Relaxed point defects in SrNi3Ge2 (P63/mmc)

Each is one defect in a periodic cell, named by the atoms that it adds and removes. Nearby atoms may have rearranged, and its site needn't be the most stable one. Unless it was free, the lattice is the bulk crystal's, which may come from another functional.

One interstitial C atom (CGe12Ni18Sr6), relaxed in r2SCAN with the lattice free:
37
Lattice="6.0673 3.3776 -0.0265 -0.1089 6.9433 0.0266 -0.0903 0.0521 14.3278" pbc="T T T"
Ni 1.994 3.51 0.078
Ni 5.887 10.254 0.078
Ni 5.887 5.758 0.876
C 2.969 7.443 0.853
Ni 2.024 5.872 0.991
Ni 3.857 9.047 0.991
Ge 3.958 4.478 1.308
Ge -0.037 4.691 1.335
Ge 1.599 1.353 1.749
Sr 3.83 6.946 3.566
Sr 5.832 3.395 3.692
Sr 1.838 3.61 3.719
Ge 1.895 1.183 5.798
Ge 3.874 4.658 5.843
Ge 5.833 8.051 5.843
Ni 3.918 2.311 6.123
Ni 5.935 5.73 6.147
Ni 1.821 5.809 6.149
Ni 1.932 3.468 7.182
Ni 3.913 6.898 7.166
Ni 5.893 10.328 7.182
Ni -0.08 4.607 8.218
Ni 4.009 4.558 8.191
Ni 1.911 8.054 8.192
Ge -0.006 2.28 8.53
Ge 1.963 5.724 8.512
Ge 3.954 9.173 8.512
Sr 2.043 3.389 10.699
Sr 4.03 6.83 10.661
Sr -0.051 6.894 10.726
Ge 0.001 2.276 12.905
Ge 1.998 5.701 12.891
Ge 3.992 9.155 12.891
Ni 4.018 4.498 13.236
Ni -0.024 4.629 13.263
Ni 1.898 8.061 13.578
Ni 4.029 6.831 13.983

One Sr vacancy (Ge28Ni42Sr13), relaxed in r2SCAN:
83
Lattice="-8.0351 -6.9586 0 10.0439 -3.4793 0 0 0 14.231" pbc="T T T"
Ni -3.972 -6.977 0.008
Ni -0.007 -6.91 0.008
Ni -2.048 -3.51 0.008
Ni 0 0 0.013
Ni 2.005 -8.073 0.938
Ni 7.997 -4.665 0.938
Ni 2.05 -1.18 0.938
Ni -1.937 -8.133 1.041
Ni -4.066 -4.694 1.041
Ni -0.023 -4.57 1.041
Ni 4.018 -4.639 1.002
Ge 0.093 -9.334 1.367
Ge -6.122 -5.852 1.367
Ge -2.009 -5.799 1.36
Ge 1.986 -5.759 1.357
Ge 6.003 -5.838 1.357
Ge 4.063 -2.32 1.357
Ge 0.002 -2.211 1.367
Sr -4.077 -6.958 3.558
Sr 0.029 -7.01 3.558
Sr 3.958 -7.015 3.558
Sr 6.105 -3.502 3.558
Sr -1.979 -3.428 3.558
Sr 1.989 -3.4 3.558
Ge 0.093 -9.334 5.749
Ge -6.122 -5.852 5.749
Ge 0.002 -2.211 5.749
Ge -2.009 -5.799 5.756
Ge 1.986 -5.759 5.759
Ge 6.003 -5.838 5.759
Ge 4.063 -2.32 5.759
Ni -1.937 -8.133 6.074
Ni -4.066 -4.694 6.074
Ni -0.023 -4.57 6.074
Ni 4.018 -4.639 6.114
Ni 2.005 -8.073 6.178
Ni 7.997 -4.665 6.178
Ni 2.05 -1.18 6.178
Ni -3.972 -6.977 7.108
Ni 4.044 -6.956 7.119
Ni -0.007 -6.91 7.108
Ni -2.048 -3.51 7.108
Ni 1.998 -3.503 7.119
Ni 6.011 -3.458 7.119
Ni 0 0 7.103
Ni 0.002 -9.254 8.108
Ni -6.007 -5.813 8.108
Ni -2.009 -5.799 8.133
Ni 2.024 -5.822 8.122
Ni 6.039 -5.774 8.122
Ni -0.022 -2.33 8.108
Ni 3.99 -2.321 8.122
Ge -2.019 -8.122 8.445
Ge -4.016 -4.628 8.445
Ge 0.009 -4.646 8.445
Ge 2.028 -8.132 8.513
Ge 4.018 -4.639 8.473
Ge 8.038 -4.616 8.513
Ge 1.988 -1.169 8.513
Sr -4.016 -6.952 10.673
Sr -0.006 -6.96 10.673
Sr 4.039 -6.956 10.673
Sr -2.004 -3.484 10.673
Sr 2 -3.499 10.673
Sr 6.013 -3.462 10.673
Sr 0 0 10.673
Ge 2.028 -8.132 12.833
Ge 8.038 -4.616 12.833
Ge 1.988 -1.169 12.833
Ge -2.019 -8.122 12.902
Ge -4.016 -4.628 12.902
Ge 0.009 -4.646 12.902
Ge 4.018 -4.639 12.873
Ni 0.002 -9.254 13.238
Ni -6.007 -5.813 13.238
Ni -2.009 -5.799 13.213
Ni 2.024 -5.822 13.225
Ni 6.039 -5.774 13.225
Ni -0.022 -2.33 13.238
Ni 3.99 -2.321 13.225
Ni 4.044 -6.956 14.228
Ni 1.998 -3.503 14.228
Ni 6.011 -3.458 14.228

One Ni vacancy (Ge28Ni41Sr14), relaxed in r2SCAN:
83
Lattice="-8.0351 -6.9586 0 10.0439 -3.4793 0 0 0 14.231" pbc="T T T"
Ni -4.027 -6.954 0.003
Ni 0.001 -6.969 0.003
Ni -2 -3.474 0.003
Ni 2.003 -8.178 0.951
Ni -2.041 -8.114 1.033
Ni 0.012 -4.669 1.033
Ni -3.997 -4.614 1.033
Ni 4.018 -4.639 1.014
Ni 8.09 -4.614 0.951
Ni 1.96 -1.125 0.951
Ge -2.009 -5.799 1.347
Ge 2.023 -5.843 1.329
Ge 6.057 -5.764 1.329
Ge 3.972 -2.31 1.329
Ge -0.039 -9.262 1.382
Ge -5.993 -5.773 1.382
Ge 0.005 -2.361 1.382
Sr -4.016 -6.961 3.559
Sr 0.002 -6.956 3.559
Sr 4.037 -6.948 3.55
Sr -2.012 -3.479 3.559
Sr 2.008 -3.501 3.55
Sr 6.008 -3.467 3.55
Sr 0 0 3.554
Ge -0.005 -9.279 5.76
Ge -6.025 -5.794 5.76
Ge -2.009 -5.799 5.765
Ge 2.013 -5.805 5.761
Ge 6.03 -5.792 5.761
Ge 0.004 -2.323 5.76
Ge 4.01 -2.32 5.761
Ni -2.014 -8.121 6.109
Ni 2.006 -8.123 6.108
Ni -4.017 -4.633 6.109
Ni 0.005 -4.643 6.109
Ni 4.018 -4.639 6.104
Ni 8.04 -4.639 6.108
Ni 2.006 -1.155 6.108
Ni -4.019 -6.955 7.115
Ni -0.003 -6.962 7.115
Ni 4.013 -6.958 7.116
Ni -2.004 -3.48 7.115
Ni 2.011 -3.476 7.116
Ni 6.028 -3.483 7.116
Ni 0 0 7.115
Ni 0.003 -9.283 8.123
Ni -6.031 -5.799 8.123
Ni -2.009 -5.799 8.127
Ni 2.004 -5.795 8.122
Ni 6.025 -5.805 8.122
Ni 0.003 -2.315 8.123
Ni 4.023 -2.317 8.122
Ge -2.001 -8.118 8.469
Ge 2.005 -8.115 8.471
Ge -4.021 -4.646 8.469
Ge -0.004 -4.633 8.469
Ge 4.018 -4.639 8.466
Ge 8.034 -4.644 8.471
Ge 2.014 -1.159 8.471
Sr -3.999 -6.97 10.681
Sr 4.021 -6.959 10.672
Sr 0.001 -6.936 10.681
Sr -2.028 -3.49 10.681
Sr 2.007 -3.482 10.672
Sr 6.025 -3.476 10.672
Sr 0 0 10.677
Ge 2.003 -8.077 12.849
Ge 8.002 -4.665 12.849
Ge 2.048 -1.176 12.849
Ge -1.963 -8.128 12.902
Ge -4.049 -4.674 12.902
Ge -0.014 -4.595 12.902
Ge 4.018 -4.639 12.884
Ni -2.009 -5.799 13.217
Ni 1.997 -5.769 13.198
Ni 6.006 -5.824 13.198
Ni 4.049 -2.324 13.198
Ni 0.049 -9.313 13.28
Ni -6.081 -5.824 13.28
Ni 0.006 -2.26 13.28
Ni 4.009 -6.964 14.227
Ni 2.008 -3.469 14.227
Ni 6.035 -3.484 14.227

One Ge vacancy (Ge27Ni42Sr14), relaxed in r2SCAN:
83
Lattice="-8.0351 -6.9586 0 10.0439 -3.4793 0 0 0 14.231" pbc="T T T"
Ni -2.009 -3.479 -0.001
Ni -2.014 -8.116 1.008
Ni 2.009 -8.118 0.998
Ni -4.024 -4.632 1.004
Ni -0.003 -4.648 1.004
Ni 4.022 -4.636 1.008
Ni 8.045 -4.637 1.004
Ni 2.009 -1.166 1.008
Ge 0.001 -9.274 1.347
Ge -6.03 -5.8 1.347
Ge 2.012 -5.802 1.347
Ge -2.019 -5.798 1.356
Ge 6.032 -5.79 1.356
Ge 0.005 -2.329 1.356
Ge 4.018 -2.32 1.365
Sr -0.01 -6.954 3.565
Sr 4.026 -6.952 3.565
Sr -4.051 -6.941 3.574
Sr -2.009 -3.479 3.559
Sr 2.01 -3.517 3.574
Sr 6.058 -3.459 3.574
Sr 0.001 -0.011 3.565
Ge 0.051 -9.242 5.81
Ge 2.015 -5.861 5.81
Ge -6.083 -5.773 5.81
Ge -2.021 -5.797 5.787
Ge 6.034 -5.789 5.787
Ge 0.004 -2.331 5.787
Ge 4.018 -2.32 5.757
Ni -2.014 -8.123 6.094
Ni -4.023 -4.639 6.097
Ni 0.003 -4.644 6.097
Ni 4.016 -4.632 6.094
Ni 8.038 -4.634 6.097
Ni 2.015 -1.162 6.094
Ni 2.009 -8.118 6.678
Ni -4.03 -6.952 7.113
Ni -2.009 -3.479 7.136
Ni 2.009 -3.493 7.113
Ni 6.038 -3.472 7.113
Ni -0.068 -6.923 7.158
Ni 4.083 -6.918 7.158
Ni 0.003 -0.077 7.158
Ni 0.08 -9.231 8.134
Ni 2.009 -5.892 8.134
Ni -6.107 -5.753 8.134
Ni 4.018 -2.32 8.123
Ni -2.052 -5.789 8.16
Ni 6.056 -5.767 8.16
Ni 0.013 -2.362 8.16
Ge -1.984 -8.136 8.46
Ge 0.02 -4.681 8.464
Ge 3.99 -4.652 8.46
Ge -4.064 -4.635 8.464
Ge 8.061 -4.601 8.464
Ge 2.012 -1.13 8.46
Sr 2.019 -10.402 10.619
Sr 0.026 -6.985 10.619
Sr 3.981 -6.967 10.619
Sr -4.007 -6.958 10.676
Sr -2.009 -3.479 10.659
Sr 2.003 -3.471 10.676
Sr 6.022 -3.488 10.676
Ge -2.003 -8.117 12.875
Ge 2.009 -8.118 12.862
Ge -0.007 -4.65 12.869
Ge -4.024 -4.628 12.869
Ge 4.016 -4.645 12.875
Ge 8.048 -4.64 12.869
Ge 2.005 -1.155 12.875
Ni 0.005 -9.281 13.212
Ni -6.026 -5.793 13.212
Ni -2.016 -5.798 13.222
Ni 2.003 -5.802 13.212
Ni 6.03 -5.793 13.222
Ni 0.003 -2.326 13.222
Ni 4.018 -2.32 13.229
Ni -4.024 -6.955 14.229
Ni -0.004 -6.963 14.222
Ni 4.016 -6.952 14.222
Ni 2.009 -3.486 14.229
Ni 6.032 -3.476 14.229
Ni 0.006 -0.002 14.222
